Relaxed point defects in LiCaPd (P4/nmm)

Each is one defect in a periodic cell, named by the atoms that it adds and removes. Nearby atoms may have rearranged, and its site needn't be the most stable one. Unless it was free, the lattice is the bulk crystal's, which may come from another functional.

One interstitial H atom (Ca4HLi4Pd4), relaxed in r2SCAN with the lattice free:
13
Lattice="-4.0488 -4.0488 0 4.0489 -0.0001 -7.7055 16.1955 -0.0001 -15.4108" pbc="T T T"
H 17.177 -3.027 -23.071
Ca 13.128 -3.027 -17.987
Pd 15.152 -1.002 -17.289
Li 11.119 -3.027 -15.417
Li 13.128 -1.017 -15.417
Pd 9.079 -3.027 -13.562
Ca 11.104 -1.002 -12.707
Ca 5.03 -3.027 -10.327
Pd 7.055 -1.002 -9.583
Li 2.991 -3.027 -7.711
Li 5.03 -0.987 -7.711
Pd 0.981 -3.027 -5.905
Ca 3.006 -1.002 -5.001
